Relaxed structures: Pnma CoB(210) on C2/m Al2O3(100)

2 cells of CoB(210) on 4 of Al2O3(100), with [001] along [021]; the film is strained by +5.0% and +0.7% in the plane and −1.7% along its normal. The learned potential PET-MAD placed the film on the substrate, for up to three pairs of terminations. DFT then relaxed up to 6 Å on each side of the interface, with the rest of the substrate held and the rest of the film rigid, and the same atoms of each slab alone.

The interface (64 Al, 48 B, 48 Co and 96 O atoms), relaxed in r2SCAN+rVV10:
256
Lattice="5.8057 5.6097 0 -5.8057 5.6097 0 0 0 48" pbc="T T F"
O -4.355 4.311 7.427
O -1.452 4.311 7.427
O 1.451 4.311 7.427
O 4.354 4.311 7.427
O -4.354 6.749 7.402
O -1.451 6.749 7.402
O 1.452 6.749 7.402
O 4.355 6.749 7.402
Al -2.903 5.534 7.661
Al 0 5.534 7.661
Al 2.903 5.534 7.661
Al 0 11.144 7.661
Al -1.451 2.719 8.241
Al 1.452 2.719 8.241
Al -1.451 8.329 8.241
Al 1.452 8.329 8.241
O 0.001 2.703 9.256
O -2.902 8.312 9.256
O 0.001 8.312 9.256
O 2.903 8.312 9.256
O -2.902 5.559 9.48
O 0.001 5.559 9.48
O 2.904 5.559 9.48
O 0.001 11.168 9.48
Al -4.354 5.522 10.447
Al -1.451 5.522 10.447
Al 1.452 5.522 10.447
Al 4.355 5.522 10.447
Al 0.001 2.798 11.138
Al -2.902 8.408 11.138
Al 0.001 8.408 11.138
Al 2.904 8.408 11.138
O -1.451 3.965 11.23
O 1.452 3.965 11.23
O -1.451 9.575 11.23
O 1.452 9.575 11.23
O -1.451 1.454 11.336
O 1.452 1.454 11.336
O -1.451 7.064 11.336
O 1.452 7.064 11.336
O 0 2.636 13.084
O -2.903 8.245 13.084
O 0 8.245 13.084
O 2.903 8.245 13.084
O 0 0.106 13.212
O -2.903 5.715 13.212
O 0 5.715 13.212
O 2.903 5.715 13.212
Al -4.354 6.894 13.254
Al -1.451 6.894 13.254
Al 1.451 6.894 13.254
Al 4.354 6.894 13.254
Al -2.903 4.162 14.022
Al 0 4.162 14.022
Al 2.903 4.162 14.022
Al 0 9.772 14.022
O -1.451 4.113 15.003
O 1.451 4.113 15.003
O -1.451 9.723 15.003
O 1.451 9.723 15.003
O -1.451 1.406 15.112
O 1.451 1.406 15.112
O -1.451 7.016 15.112
O 1.451 7.016 15.112
Al 0 1.357 16.094
Al -2.903 6.966 16.094
Al 0 6.966 16.094
Al 2.903 6.966 16.094
Al -4.354 4.235 16.862
Al -1.451 4.235 16.862
Al 1.451 4.235 16.862
Al 4.354 4.235 16.862
O -2.903 5.413 16.904
O 0 5.413 16.904
O 2.903 5.413 16.904
O 0 11.023 16.904
O -2.903 2.883 17.032
O 0 2.883 17.032
O 2.903 2.883 17.032
O 0 8.493 17.032
O -1.451 4.061 18.785
O 1.451 4.061 18.785
O -1.451 9.671 18.785
O 1.451 9.671 18.785
O -1.451 1.531 18.914
O 1.451 1.531 18.914
O -1.451 7.141 18.914
O 1.451 7.141 18.914
Al 0 2.709 18.955
Al -2.903 8.319 18.955
Al 0 8.319 18.955
Al 2.903 8.319 18.955
Al -4.354 5.587 19.724
Al -1.451 5.587 19.724
Al 1.451 5.587 19.724
Al 4.354 5.587 19.724
O -2.903 5.538 20.705
O 0 5.538 20.705
O 2.903 5.538 20.705
O 0 11.148 20.705
O -2.903 2.831 20.814
O 0 2.831 20.814
O 2.903 2.831 20.814
O 0 8.441 20.814
Al -1.451 2.782 21.796
Al 1.451 2.782 21.796
Al -1.451 8.392 21.796
Al 1.451 8.392 21.796
Al 0 0.05 22.564
Al -2.903 5.66 22.564
Al 0 5.66 22.564
Al 2.903 5.66 22.564
O -4.354 6.838 22.606
O -1.451 6.838 22.606
O 1.451 6.838 22.606
O 4.354 6.838 22.606
O -4.354 4.308 22.734
O -1.451 4.308 22.734
O 1.451 4.308 22.734
O 4.354 4.308 22.734
O -2.899 5.486 24.493
O 0.003 5.476 24.488
O 2.904 5.482 24.491
O 0.007 11.091 24.491
O -2.897 2.961 24.599
O 0.002 2.951 24.605
O 2.906 2.961 24.605
O 0.011 8.569 24.604
Al -1.446 4.13 24.669
Al 1.451 4.128 24.667
Al -1.445 9.74 24.661
Al 1.461 9.744 24.666
Al 0.009 1.4 25.416
Al -2.897 7.021 25.415
Al 0.013 7.011 25.4
Al 2.909 7.02 25.404
O -4.346 6.983 26.395
O -1.435 6.988 26.372
O 1.46 6.978 26.38
O 4.356 6.97 26.38
O -4.328 4.236 26.539
O -1.445 4.223 26.541
O 1.443 4.215 26.54
O 4.366 4.232 26.527
Al -2.886 4.181 27.546
Al -0.002 4.221 27.547
Al 2.909 4.176 27.508
Al 0.016 9.846 27.514
Al -1.423 7.026 28.215
Al 1.464 6.997 28.236
Al 4.353 6.98 28.226
O 0.015 0.188 28.318
O -0.001 5.807 28.317
Al -4.339 6.998 28.256
O -2.873 8.214 28.28
O 2.913 8.19 28.299
O -0.032 2.651 28.425
O -2.853 5.75 28.44
O 2.89 5.703 28.435
O 0.035 8.301 28.407
Co -0.354 2.558 30.596
B -1.881 3.981 30.642
B 4.599 4.606 30.646
Co 2.576 5.354 30.593
Co -2.634 5.927 30.582
Co 0.26 8.726 30.594
B 1.674 1.827 30.667
B 1.038 6.77 30.679
B -3.738 4.261 31.046
Co -0.172 5.111 31.019
Co -5.298 5.762 31.013
B 4.304 6.418 31.038
B -0.853 7.063 31.049
Co 2.738 7.932 31.007
Co -2.401 8.574 31.018
B 1.391 3.607 31.056
B -0.043 3.577 32.334
B -3.701 5.677 32.316
B 2.854 6.383 32.322
B -0.804 8.482 32.314
Co 1.441 2.09 32.571
Co -2.174 4.236 32.55
Co 4.339 4.901 32.558
Co 0.719 7.046 32.552
Co -1.191 1.847 32.861
Co 1.715 4.655 32.865
Co -1.906 6.773 32.865
Co 1.004 9.579 32.863
B -0.361 5.263 33.047
B -5.424 5.957 33.049
B 2.545 8.069 33.044
B -2.522 8.765 33.05
B 0.382 1.705 34.279
B 3.288 4.512 34.277
B -1.741 5.248 34.279
B 1.166 8.054 34.281
Co -0.213 3.717 34.412
Co -3.827 5.843 34.41
Co 2.688 6.524 34.41
Co -0.922 8.647 34.405
Co 2.225 2.812 34.806
Co -2.885 3.491 34.814
Co 5.128 5.617 34.806
Co 0.018 6.296 34.814
B -1.316 2.012 34.963
B 1.587 4.817 34.963
B -2.053 6.905 34.964
B 0.85 9.71 34.964
B -1.303 3.37 36.178
B 1.6 6.175 36.178
B -3.465 6.889 36.177
B -0.562 9.694 36.177
Co 0.267 1.891 36.327
Co 3.17 4.696 36.327
Co -1.94 5.375 36.337
Co 0.963 8.179 36.337
Co 0.529 4.436 36.741
Co -4.561 5.119 36.749
Co 3.432 7.241 36.741
Co -1.658 7.923 36.749
B 2.049 2.934 36.872
B -2.998 3.65 36.877
B 4.952 5.739 36.872
B -0.095 6.455 36.877
B 0.682 2.885 38.116
B -2.962 4.987 38.12
B 3.585 5.69 38.116
B -0.059 7.792 38.12
Co -1.404 3.538 38.217
Co 1.499 6.343 38.217
Co -3.627 6.999 38.226
Co -0.724 9.804 38.226
Co -0.41 1.119 38.632
Co 2.493 3.924 38.632
Co -1.131 6.051 38.623
Co 1.772 8.856 38.623
B 0.356 4.549 38.796
B -4.656 5.292 38.802
B 3.259 7.354 38.796
B -1.754 8.097 38.802
Co 0.576 2.976 40.13
Co -3.036 5.107 40.13
Co 3.479 5.781 40.13
Co -0.133 7.912 40.13
B -0.973 4.485 40.184
B -4.599 6.596 40.198
B 1.93 7.29 40.184
B -1.697 9.401 40.198
Co -2.077 2.683 40.429
Co 0.826 5.488 40.429
Co -2.732 7.666 40.425
Co 0.171 10.471 40.425
B -0.573 1.249 40.641
B 2.329 4.054 40.641
B -1.246 6.22 40.64
B 1.657 9.025 40.64

The strained slab of Pnma CoB(210) alone (48 B and 48 Co atoms), relaxed in r2SCAN+rVV10:
96
Lattice="5.8057 5.6097 0 -5.8057 5.6097 0 0 0 24" pbc="T T F"
B 1.673 1.833 6.951
B -1.898 3.992 6.954
B 4.576 4.638 6.951
B 1.005 6.797 6.954
Co -0.371 2.548 7.133
Co 2.532 5.353 7.133
Co -2.631 5.973 7.134
Co 0.272 8.777 7.134
B 1.407 3.561 7.42
B -3.677 4.255 7.408
Co -0.152 5.076 7.434
Co -5.239 5.752 7.433
B 4.31 6.365 7.42
B -0.774 7.06 7.409
Co 2.75 7.881 7.434
Co -2.336 8.556 7.433
B 0.052 3.5 8.782
B -3.619 5.582 8.777
B 2.954 6.305 8.782
B -0.716 8.387 8.777
Co -2.049 4.144 8.943
Co 0.854 6.949 8.943
Co 1.544 1.986 8.951
Co 4.447 4.791 8.951
Co -1.107 1.724 9.326
Co 1.796 4.528 9.326
Co -1.765 6.694 9.32
Co 1.138 9.499 9.32
B -0.26 5.189 9.47
B -5.342 5.874 9.469
B 2.643 7.993 9.47
B -2.439 8.679 9.469
B 0.487 1.633 10.695
B 3.39 4.438 10.695
B -1.654 5.159 10.703
B 1.249 7.963 10.703
Co -0.132 3.637 10.846
Co -3.734 5.771 10.84
Co 2.771 6.442 10.846
Co -0.831 8.576 10.84
Co 2.318 2.731 11.235
Co -2.792 3.411 11.243
Co 5.221 5.536 11.235
Co 0.111 6.216 11.243
B -1.223 1.931 11.391
B 1.679 4.736 11.391
B -1.96 6.824 11.393
B 0.943 9.629 11.393
B -1.21 3.289 12.606
B 1.693 6.094 12.606
B -3.373 6.809 12.605
B -0.47 9.613 12.605
Co 0.36 1.81 12.756
Co 3.263 4.615 12.756
Co -1.847 5.294 12.765
Co 1.055 8.099 12.765
Co 0.622 4.356 13.169
Co -4.468 5.038 13.177
Co 3.524 7.161 13.169
Co -1.565 7.843 13.177
B 2.142 2.854 13.301
B -2.905 3.57 13.305
B 5.045 5.659 13.301
B -0.002 6.375 13.305
B 0.775 2.805 14.545
B -2.869 4.906 14.548
B 3.678 5.61 14.545
B 0.034 7.711 14.548
Co -1.311 3.458 14.646
Co 1.592 6.262 14.646
Co -3.534 6.918 14.655
Co -0.631 9.723 14.655
Co -0.317 1.038 15.06
Co 2.586 3.843 15.06
Co -1.038 5.97 15.051
Co 1.864 8.775 15.051
B 0.449 4.468 15.224
B -4.564 5.211 15.231
B 3.352 7.273 15.224
B -1.661 8.016 15.231
Co 0.669 2.895 16.558
B -0.88 4.404 16.612
Co -2.943 5.026 16.558
Co 3.572 5.7 16.558
B -4.507 6.516 16.626
B 2.023 7.209 16.612
Co -0.04 7.831 16.558
B -1.604 9.321 16.626
Co -1.984 2.602 16.857
Co 0.919 5.407 16.857
Co -2.639 7.585 16.854
Co 0.264 10.39 16.854
B -0.48 1.169 17.069
B 2.422 3.974 17.069
B -1.153 6.14 17.069
B 1.75 8.944 17.069
